Relaxed structures from a DFT study of the reaction Hf(NEtMe)4 → Hf(NEtMe)3* + NEtMe* (dissociative adsorption) on bare α-Al2O3(0001)

They can include metastable forms and reference structures, such as a clean host or a free molecule. Learned potentials proposed many of the starting structures, and made any amorphous part.

A slab (Al56C12H32HfN4O84), relaxed in r2SCAN+rVV10 with the first 35 atoms held:
189
Lattice="12.5758 0 0 -6.2879 10.891 0 0 0 27.5" pbc="T T F"
Al 0.001 0 6
Al 8.085 1.556 6
Al 3.594 3.112 6
Al -0.897 4.668 6
Al 7.187 6.224 6
Al 2.696 7.78 6
Al -1.796 9.335 6
O 11.002 0.59 6.137
O 1.299 1.069 6.137
O 3.871 1.453 6.137
O 6.511 2.146 6.137
O 9.383 2.625 6.137
O -0.621 3.009 6.137
O 2.019 3.702 6.137
O 4.892 4.181 6.137
O 7.464 4.565 6.137
O -2.472 5.258 6.137
O 0.401 5.737 6.137
O 2.972 6.121 6.137
O 5.612 6.814 6.137
O -4.091 7.293 6.137
O -1.519 7.677 6.137
O 1.121 8.369 6.137
O 3.994 8.848 6.137
O 6.565 9.233 6.137
O -3.37 9.925 6.137
O -0.498 10.404 6.137
O 2.074 10.789 6.137
Al 5.391 1.038 7.002
Al 0.899 2.594 7.002
Al 8.984 4.149 7.002
Al 4.492 5.705 7.002
Al 0.001 7.261 7.002
Al -4.491 8.817 7.002
Al 3.594 10.373 7.002
Al 2.697 0.52 7.281
Al 10.777 2.071 7.282
Al 6.29 3.631 7.289
Al 1.801 5.187 7.278
Al -2.698 6.744 7.28
Al 5.388 8.298 7.283
Al 0.9 9.854 7.286
O 4.275 0.062 8.287
O 6.791 0.553 8.294
O 9.587 0.932 8.291
O -0.211 1.623 8.274
O 2.308 2.116 8.284
O 5.107 2.486 8.285
O 7.877 3.165 8.305
O 10.38 3.668 8.286
O 0.619 4.053 8.269
O 3.384 4.728 8.273
O 5.894 5.226 8.273
O 8.698 5.601 8.28
O -1.117 6.293 8.274
O 1.398 6.785 8.273
O 4.203 7.151 8.268
O 6.97 7.843 8.275
O -3.09 8.344 8.282
O -0.296 8.717 8.283
O 2.471 9.402 8.285
O 4.996 9.898 8.278
O -4.776 10.271 8.277
Al -0.893 4.683 9.143
Al 0.006 0.003 9.158
Al 8.076 1.539 9.209
Al 3.606 3.122 9.18
Al 7.181 6.22 9.167
Al 2.698 7.773 9.165
Al -1.802 9.339 9.183
Al 5.39 1.039 9.586
Al 0.939 2.6 9.584
Al 8.973 4.15 9.606
Al 4.489 5.702 9.585
Al -0.001 7.27 9.575
Al -4.501 8.819 9.572
Al 3.582 10.353 9.615
O 11.171 0.503 10.446
O -0.592 3.252 10.411
O 3.803 8.72 10.429
O 8.402 0.131 10.539
O 1.08 0.982 10.479
O 3.88 1.656 10.49
O 6.687 2.015 10.499
O 9.23 2.484 10.52
O 2.216 3.602 10.454
O 4.715 4.087 10.483
O 7.461 4.772 10.458
O -2.287 5.131 10.473
O 0.208 5.653 10.469
O 2.971 6.314 10.465
O 5.78 6.698 10.468
O 8.294 7.208 10.46
O -1.514 7.881 10.485
O 1.276 8.254 10.466
O 6.567 9.448 10.466
O -3.221 9.814 10.493
O -0.688 10.32 10.501
Al 10.868 2.121 11.225
Al 2.653 0.543 11.488
Al 6.316 3.613 11.479
Al 1.792 5.166 11.47
Al -2.713 6.735 11.46
Al 5.357 8.317 11.46
Al 0.919 9.851 11.5
Al 12.515 0.006 11.746
Al -0.894 4.673 11.719
Al 7.172 6.224 11.735
Al 2.683 7.778 11.731
Al 3.577 3.112 11.761
Al -1.811 9.343 11.769
Al 8.157 1.504 11.866
O -0.494 1.58 12.61
O 2.424 2.022 12.606
O 5.11 2.7 12.629
O 7.738 3.073 12.603
O 10.518 3.498 12.593
O 0.597 4.211 12.578
O 3.19 4.636 12.635
O 6.079 5.108 12.634
O 8.698 5.821 12.565
O -1.308 6.167 12.631
O 1.564 6.653 12.604
O 4.202 7.358 12.596
O 6.767 7.755 12.597
O -2.936 8.228 12.62
O -0.295 8.918 12.633
O 2.287 9.297 12.558
O 5.104 9.81 12.557
O -4.825 10.5 12.629
O -2.228 10.867 12.631
O 6.962 0.441 12.664
Al 5.379 1.034 12.68
Al -0.007 7.257 12.704
Al -4.515 8.834 12.673
Al 4.498 5.704 12.763
O 9.581 0.99 13.148
Al 0.894 2.601 13.112
Al 8.935 4.218 13.062
Al 3.597 10.039 13.392
Hf 10.684 2.191 14.382
H -2.939 6.707 14.748
H -1.346 4.812 14.751
H 5.754 8.899 14.78
N 0.336 2.446 14.937
H 2.907 3.482 14.908
N 9.336 3.933 14.866
H 0.126 0.32 14.98
N 3.728 9.27 15.044
H 1.794 0.864 15.06
H 2.504 7.548 15.212
H 4.824 7.485 15.22
H 1.64 9.093 15.188
H 7.468 3.096 15.328
H 0.64 4.475 15.33
H 8.351 0.706 15.434
C 0.779 1.096 15.394
C -2.196 4.802 15.448
C 4.935 8.573 15.427
C 2.548 8.603 15.551
C 8.139 3.862 15.714
H 7.597 4.814 15.698
C -2.604 6.252 15.68
C 0.917 3.52 15.782
C 2.436 3.467 15.895
H -1.743 6.814 16.05
N 10.15 1.484 16.226
C 8.847 0.853 16.396
H 2.778 2.579 16.429
H 2.786 4.343 16.444
H -1.85 4.36 16.395
H -3.392 6.326 16.431
H 0.737 1.019 16.482
H 2.493 8.588 16.65
H 8.401 3.622 16.747
H 0.476 3.49 16.787
C 5.351 8.734 16.887
H 2.679 10.758 16.854
H 8.173 1.447 17.023
H 6.219 8.106 17.111
H 5.618 9.771 17.097
H -0.748 2.007 17.342
C 10.843 1.572 17.505
H 4.551 8.447 17.573
H 11.008 0.555 17.893
H 10.006 3.425 18.304
C 10.149 2.384 18.599
H 9.178 1.969 18.868
H 10.768 2.376 19.499

A slab (Al56C12H32HfN4O84), relaxed in r2SCAN+rVV10 with the first 35 atoms held:
189
Lattice="12.5758 0 0 -6.2879 10.891 0 0 0 27.5" pbc="T T F"
Al 0.001 0 6
Al 8.085 1.556 6
Al 3.594 3.112 6
Al -0.897 4.668 6
Al 7.187 6.224 6
Al 2.696 7.78 6
Al -1.796 9.335 6
O 11.002 0.59 6.137
O 1.299 1.069 6.137
O 3.871 1.453 6.137
O 6.511 2.146 6.137
O 9.383 2.625 6.137
O -0.621 3.009 6.137
O 2.019 3.702 6.137
O 4.892 4.181 6.137
O 7.464 4.565 6.137
O -2.472 5.258 6.137
O 0.401 5.737 6.137
O 2.972 6.121 6.137
O 5.612 6.814 6.137
O -4.091 7.293 6.137
O -1.519 7.677 6.137
O 1.121 8.369 6.137
O 3.994 8.848 6.137
O 6.565 9.233 6.137
O -3.37 9.925 6.137
O -0.498 10.404 6.137
O 2.074 10.789 6.137
Al 5.391 1.038 7.002
Al 0.899 2.594 7.002
Al 8.984 4.149 7.002
Al 4.492 5.705 7.002
Al 0.001 7.261 7.002
Al -4.491 8.817 7.002
Al 3.594 10.373 7.002
Al 2.697 0.52 7.281
Al 10.777 2.072 7.282
Al 6.29 3.631 7.289
Al 1.801 5.187 7.278
Al -2.698 6.744 7.28
Al 5.388 8.298 7.283
Al 0.899 9.854 7.286
O 4.275 0.062 8.286
O 6.791 0.553 8.294
O 9.587 0.932 8.292
O -0.211 1.623 8.275
O 2.308 2.115 8.284
O 5.108 2.487 8.285
O 7.878 3.164 8.306
O 10.38 3.668 8.287
O 0.619 4.053 8.269
O 3.385 4.728 8.272
O 5.894 5.226 8.273
O 8.698 5.6 8.28
O -1.118 6.293 8.275
O 1.397 6.785 8.273
O 4.203 7.151 8.268
O 6.97 7.843 8.275
O -3.091 8.344 8.281
O -0.296 8.717 8.283
O 2.471 9.403 8.285
O 4.996 9.899 8.279
O -4.776 10.271 8.276
Al -0.893 4.683 9.144
Al 0.006 0.004 9.158
Al 8.077 1.539 9.209
Al 3.607 3.123 9.18
Al 7.181 6.22 9.167
Al 2.697 7.772 9.164
Al -1.803 9.339 9.182
Al 5.391 1.04 9.584
Al 0.94 2.602 9.584
Al 8.973 4.151 9.608
Al 4.488 5.702 9.585
Al -0.002 7.269 9.575
Al -4.502 8.818 9.572
Al 3.583 10.353 9.615
O 11.17 0.503 10.448
O -0.592 3.252 10.412
O 3.802 8.719 10.428
O 8.403 0.132 10.539
O 1.078 0.981 10.478
O 3.882 1.656 10.487
O 6.689 2.015 10.5
O 9.233 2.484 10.526
O 2.218 3.603 10.451
O 4.715 4.088 10.483
O 7.46 4.771 10.459
O -2.287 5.129 10.476
O 0.207 5.652 10.47
O 2.97 6.314 10.465
O 5.78 6.699 10.467
O 8.293 7.207 10.459
O -1.515 7.882 10.484
O 1.275 8.254 10.465
O 6.568 9.448 10.468
O -3.222 9.815 10.492
O -0.688 10.321 10.501
Al 10.873 2.122 11.226
Al 2.653 0.544 11.48
Al 6.316 3.615 11.48
Al 1.791 5.163 11.472
Al -2.714 6.735 11.459
Al 5.356 8.316 11.459
Al 0.918 9.851 11.498
Al 12.514 0.006 11.748
Al -0.893 4.673 11.724
Al 7.171 6.225 11.735
Al 2.682 7.776 11.729
Al 3.578 3.115 11.761
Al -1.813 9.343 11.768
Al 8.153 1.506 11.865
O -0.496 1.576 12.616
O 2.422 2.022 12.592
O 5.111 2.7 12.626
O 7.738 3.073 12.606
O 10.521 3.499 12.608
O 0.598 4.203 12.575
O 3.188 4.635 12.639
O 6.076 5.11 12.633
O 8.697 5.82 12.563
O -1.309 6.169 12.632
O 1.562 6.652 12.604
O 4.201 7.357 12.593
O 6.767 7.756 12.597
O -2.939 8.23 12.618
O -0.297 8.919 12.632
O 2.285 9.296 12.554
O 5.102 9.809 12.555
O -4.826 10.505 12.636
O -2.229 10.869 12.628
O 6.962 0.44 12.662
Al 5.38 1.034 12.669
Al -0.008 7.259 12.707
Al -4.517 8.838 12.678
Al 4.494 5.703 12.766
Al 0.897 2.594 13.12
Al 8.933 4.22 13.071
O 9.575 0.987 13.168
Al 3.594 10.035 13.389
Hf 10.677 2.188 14.388
H 2.686 0.891 14.689
H -3.04 6.735 14.697
H -1.384 4.9 14.78
H 5.739 8.874 14.77
N 0.348 2.485 14.943
N 9.335 3.94 14.878
H 0.236 0.381 14.961
N 3.719 9.267 15.038
H 0.671 4.552 15.229
H 4.796 7.47 15.219
H 2.468 7.566 15.204
H 1.628 9.125 15.189
H 7.508 3.012 15.339
C 4.918 8.558 15.419
C -2.246 4.873 15.46
C 2.529 8.619 15.547
H 8.408 0.649 15.564
C 0.71 1.169 15.561
C -2.728 6.307 15.649
C 2.199 0.864 15.663
H 2.014 3.547 15.736
C 0.923 3.608 15.711
C 8.144 3.806 15.728
H 7.558 4.731 15.725
H -1.907 6.909 16.046
H -3.973 10.748 16.073
H 2.708 1.55 16.343
N 10.193 1.539 16.277
H -1.905 4.475 16.424
H -3.55 6.359 16.364
C 8.946 0.816 16.501
H 0.26 1.114 16.554
H 2.477 8.6 16.646
H 0.57 3.628 16.747
H 8.417 3.574 16.759
C 5.334 8.736 16.875
H 2.839 10.724 16.937
H 6.219 8.135 17.103
H 5.567 9.783 17.065
H 8.282 1.38 17.173
H -1.001 2.688 17.342
C 10.683 2.09 17.536
H 4.544 8.437 17.568
H 9.932 2.79 17.944
H 11.841 0.439 18.372
C 11.006 1.085 18.64
H 10.15 0.449 18.868
H 11.273 1.625 19.551

A slab (Al56C12H32HfN4O84), relaxed in r2SCAN+rVV10 with the first 35 atoms held:
189
Lattice="12.5758 0 0 -6.2879 10.891 0 0 0 27.5" pbc="T T F"
Al 0.001 0 6
Al 8.085 1.556 6
Al 3.594 3.112 6
Al -0.897 4.668 6
Al 7.187 6.224 6
Al 2.696 7.78 6
Al -1.796 9.335 6
O 11.002 0.59 6.137
O 1.299 1.069 6.137
O 3.871 1.453 6.137
O 6.511 2.146 6.137
O 9.383 2.625 6.137
O -0.621 3.009 6.137
O 2.019 3.702 6.137
O 4.892 4.181 6.137
O 7.464 4.565 6.137
O -2.472 5.258 6.137
O 0.401 5.737 6.137
O 2.972 6.121 6.137
O 5.612 6.814 6.137
O -4.091 7.293 6.137
O -1.519 7.677 6.137
O 1.121 8.369 6.137
O 3.994 8.848 6.137
O 6.565 9.233 6.137
O -3.37 9.925 6.137
O -0.498 10.404 6.137
O 2.074 10.789 6.137
Al 5.391 1.038 7.002
Al 0.899 2.594 7.002
Al 8.984 4.149 7.002
Al 4.492 5.705 7.002
Al 0.001 7.261 7.002
Al -4.491 8.817 7.002
Al 3.594 10.373 7.002
Al 2.697 0.519 7.282
Al 10.777 2.071 7.283
Al 6.291 3.631 7.288
Al 1.801 5.187 7.277
Al -2.698 6.745 7.28
Al 5.388 8.298 7.283
Al 0.899 9.854 7.285
O 4.274 0.062 8.286
O 6.79 0.554 8.293
O 9.589 0.933 8.293
O -0.212 1.622 8.278
O 2.308 2.114 8.284
O 5.107 2.486 8.283
O 7.878 3.165 8.306
O 10.381 3.668 8.287
O 0.619 4.051 8.267
O 3.385 4.728 8.272
O 5.895 5.226 8.273
O 8.697 5.601 8.281
O -1.118 6.293 8.273
O 1.398 6.785 8.269
O 4.204 7.151 8.266
O 6.969 7.843 8.278
O -3.092 8.344 8.281
O -0.297 8.717 8.281
O 2.472 9.403 8.283
O 4.996 9.9 8.28
O -4.777 10.271 8.28
Al -0.892 4.683 9.141
Al 0.006 0.003 9.164
Al 8.076 1.539 9.211
Al 3.607 3.122 9.178
Al 7.181 6.22 9.169
Al 2.698 7.773 9.159
Al -1.805 9.338 9.182
Al 5.39 1.04 9.584
Al 0.94 2.599 9.583
Al 8.973 4.15 9.608
Al 4.491 5.701 9.585
Al -0.003 7.271 9.574
Al -4.504 8.818 9.576
Al 3.582 10.353 9.616
O -0.59 3.252 10.411
O 2.217 3.602 10.45
O 3.809 8.719 10.426
O 8.4 0.136 10.532
O 11.168 0.499 10.462
O 1.076 0.981 10.483
O 3.881 1.654 10.488
O 6.686 2.014 10.501
O 9.232 2.484 10.523
O 4.717 4.085 10.48
O 7.462 4.77 10.462
O -2.286 5.132 10.474
O 0.208 5.652 10.461
O 2.972 6.316 10.459
O 5.781 6.697 10.471
O 8.293 7.206 10.464
O -1.517 7.882 10.483
O 1.278 8.255 10.452
O 6.561 9.448 10.477
O -3.222 9.813 10.492
O -0.689 10.32 10.499
Al 10.871 2.125 11.224
Al 2.652 0.541 11.487
Al 6.318 3.612 11.481
Al 1.793 5.17 11.46
Al -2.712 6.735 11.463
Al 5.356 8.315 11.466
Al 0.917 9.85 11.485
Al -0.893 4.679 11.715
Al 7.173 6.221 11.738
Al 2.684 7.779 11.718
Al 12.507 0 11.761
Al 3.582 3.114 11.756
Al -1.812 9.34 11.768
Al 8.161 1.499 11.873
O 2.294 9.306 12.521
O -0.486 1.584 12.621
O 2.43 2.023 12.599
O 5.111 2.7 12.628
O 7.74 3.069 12.607
O 10.522 3.497 12.593
O 0.6 4.221 12.568
O 3.191 4.638 12.629
O 6.076 5.108 12.637
O 8.7 5.814 12.571
O -1.304 6.17 12.633
O 1.566 6.656 12.593
O 4.199 7.36 12.597
O 6.767 7.752 12.6
O -2.935 8.227 12.624
O -0.293 8.917 12.626
O 5.1 9.803 12.597
O -4.825 10.496 12.632
O -2.228 10.865 12.628
O 6.962 0.436 12.663
Al 5.38 1.033 12.666
Al -0.003 7.259 12.73
Al -4.514 8.831 12.692
Al 4.496 5.706 12.777
Al 0.907 2.617 13.102
Al 8.938 4.211 13.073
O 9.584 0.98 13.171
Al 3.576 10.018 13.421
Hf 10.718 2.184 14.374
H -2.918 6.685 14.746
H 6.116 9.054 14.695
H -1.33 4.786 14.767
H 0.339 0.363 14.906
N 0.382 2.487 14.932
H 2.923 3.582 14.898
N 9.35 3.91 14.878
H 1.335 9.423 14.913
H 1.956 1.023 15.035
H 1.896 7.749 15.019
N 3.433 9.22 15.075
H 4.345 7.318 15.223
H 0.627 4.529 15.307
C 0.922 1.165 15.36
H 7.49 3.065 15.367
C 2.085 8.781 15.38
H 8.358 0.769 15.49
C -2.184 4.781 15.46
C 8.162 3.837 15.739
H 7.616 4.785 15.725
C -2.589 6.233 15.682
C 4.369 8.326 15.705
C 5.801 8.823 15.713
C 0.931 3.585 15.766
C 2.451 3.583 15.884
H -1.729 6.795 16.056
H 6.472 8.061 16.118
N 10.232 1.427 16.211
H 5.887 9.722 16.326
C 8.904 0.865 16.431
H 0.876 1.046 16.443
H 2.82 2.726 16.448
H -1.847 4.341 16.411
H 2.769 4.489 16.405
H -3.382 6.314 16.427
H 1.898 8.772 16.467
H 4.055 8.146 16.748
H 0.488 3.55 16.771
H 8.44 3.607 16.77
H 2.703 10.754 16.857
H 8.3 1.482 17.103
H -0.616 1.884 17.275
C 10.993 1.418 17.454
H 11.19 0.374 17.75
H 10.111 3.178 18.384
C 10.345 2.141 18.635
H 9.429 1.655 18.968
H 11.038 2.148 19.478

A slab (Al56C12H32HfN4O84), relaxed in r2SCAN+rVV10 with the first 35 atoms held:
189
Lattice="12.5758 0 0 -6.2879 10.891 0 0 0 27.5" pbc="T T F"
Al 0.001 0 6
Al 8.085 1.556 6
Al 3.594 3.112 6
Al -0.897 4.668 6
Al 7.187 6.224 6
Al 2.696 7.78 6
Al -1.796 9.335 6
O 11.002 0.59 6.137
O 1.299 1.069 6.137
O 3.871 1.453 6.137
O 6.511 2.146 6.137
O 9.383 2.625 6.137
O -0.621 3.009 6.137
O 2.019 3.702 6.137
O 4.892 4.181 6.137
O 7.464 4.565 6.137
O -2.472 5.258 6.137
O 0.401 5.737 6.137
O 2.972 6.121 6.137
O 5.612 6.814 6.137
O -4.091 7.293 6.137
O -1.519 7.677 6.137
O 1.121 8.369 6.137
O 3.994 8.848 6.137
O 6.565 9.233 6.137
O -3.37 9.925 6.137
O -0.498 10.404 6.137
O 2.074 10.788 6.137
Al 5.39 1.038 7.002
Al 0.899 2.594 7.002
Al 8.984 4.149 7.002
Al 4.492 5.705 7.002
Al 0.001 7.261 7.002
Al -4.49 8.817 7.002
Al 3.594 10.373 7.002
Al 2.694 0.522 7.292
Al 10.792 2.07 7.28
Al 6.278 3.632 7.279
Al 1.798 5.182 7.287
Al -2.689 6.747 7.286
Al 5.388 8.305 7.284
Al 0.898 9.845 7.279
O 4.278 0.056 8.288
O 6.779 0.55 8.261
O 9.592 0.95 8.278
O -0.218 1.62 8.274
O 2.3 2.116 8.271
O 5.109 2.49 8.281
O 7.874 3.172 8.276
O 10.378 3.681 8.279
O 0.616 4.05 8.272
O 3.396 4.732 8.272
O 5.926 5.225 8.303
O 8.677 5.597 8.3
O -1.127 6.272 8.297
O 1.403 6.782 8.282
O 4.218 7.15 8.281
O 6.967 7.857 8.278
O -3.089 8.334 8.288
O -0.29 8.703 8.281
O 2.483 9.397 8.279
O 4.996 9.905 8.287
O -4.776 10.263 8.282
Al 8.057 1.53 9.091
Al 0.008 0.016 9.192
Al 3.585 3.11 9.181
Al -0.869 4.649 9.195
Al 7.181 6.284 9.177
Al 2.705 7.773 9.177
Al -1.792 9.33 9.188
Al 8.995 4.144 9.495
Al 5.358 1.032 9.615
Al 0.912 2.587 9.634
Al 4.492 5.697 9.587
Al 0 7.25 9.586
Al -4.486 8.842 9.597
Al 3.618 10.364 9.611
O 8.358 0.118 10.424
O 6.704 2.039 10.448
O -0.622 3.232 10.44
O 2.219 3.607 10.444
O 11.165 0.5 10.486
O 1.111 0.947 10.456
O 3.859 1.668 10.456
O 9.206 2.59 10.535
O 4.723 4.09 10.471
O -2.376 5.107 10.538
O 0.199 5.642 10.484
O 2.992 6.321 10.484
O 5.814 6.661 10.497
O 8.289 7.197 10.476
O -1.499 7.882 10.5
O 1.291 8.251 10.476
O 3.82 8.73 10.455
O 6.574 9.436 10.494
O -3.188 9.815 10.496
O -0.659 10.306 10.481
O 7.579 4.641 10.635
Al 2.682 0.556 11.514
Al 10.865 2.085 11.512
Al 6.213 3.59 11.476
Al 1.792 5.143 11.504
Al -2.688 6.761 11.522
Al 5.384 8.338 11.499
Al 0.916 9.841 11.461
Al 8.085 1.516 11.576
Al 0 0.043 11.793
Al 3.545 3.073 11.776
Al -0.854 4.625 11.817
Al 7.188 6.236 11.809
Al 2.711 7.786 11.752
Al -1.784 9.379 11.774
Al 8.981 4.167 12.107
O 4.122 0.001 12.628
O -0.366 1.564 12.623
O 2.416 2.004 12.607
O 5.113 2.657 12.578
O 10.52 3.547 12.592
O 0.654 4.198 12.602
O 3.21 4.624 12.626
O 6.076 5.079 12.643
O 8.717 5.802 12.608
O -1.279 6.188 12.623
O 1.591 6.676 12.624
O 4.227 7.366 12.632
O -2.901 8.25 12.643
O -0.254 8.944 12.645
O 2.321 9.337 12.566
O 5.143 9.812 12.625
O -4.768 10.478 12.649
O 6.997 0.518 12.664
O 9.52 1.123 12.662
O 7.778 2.974 12.74
Al 4.498 5.698 12.728
Al 0.013 7.267 12.714
O 6.782 7.758 12.65
Al -4.486 8.824 12.753
Al 3.599 10.342 13.138
Al 5.359 1.058 13.158
Al 0.91 2.604 13.308
Hf 8.122 1.593 14.334
H 7.794 4.792 14.615
H 11.078 1.335 14.886
H -2.309 5.005 14.885
N 5.979 1.255 14.963
N 3.216 10.775 14.981
N 0.895 2.725 15.119
H 0.126 10.105 15.094
H -2.377 10.307 15.067
H 5.554 3.302 15.195
H 0.017 4.604 15.159
H 2.433 5.025 15.25
H 1.993 9.095 15.248
H 1.526 0.758 15.418
H 5.297 10.631 15.432
C 10.774 0.475 15.492
H 3.7 8.783 15.468
N 8.442 3.091 15.624
C 8.274 4.538 15.56
H -3.179 6.376 15.562
H 4.253 2.246 15.744
C 5.34 2.363 15.704
C -2.992 5.306 15.679
C 2.902 9.507 15.693
C -0.384 10.86 15.703
C 0.639 3.972 15.802
C 1.329 1.67 15.992
C -1.799 10.375 15.992
C 1.901 4.761 16.168
H 7.582 4.843 16.362
H -1.758 9.382 16.446
H 10.688 0.8 16.529
H 2.256 1.9 16.548
H -2.508 5.144 16.645
H 3.966 0.148 16.68
H 6.45 0.065 16.652
H 5.727 2.419 16.728
H 0.049 3.788 16.72
H 1.653 5.681 16.708
H 0.573 1.423 16.762
H 2.572 4.175 16.801
H 8.671 1.522 17.027
C 8.713 2.619 16.973
C 2.761 9.602 17.203
H 9.707 2.912 17.331
H 1.972 10.295 17.501
H 2.504 8.619 17.601
H 7.964 3.003 17.68
H 3.689 9.916 17.681
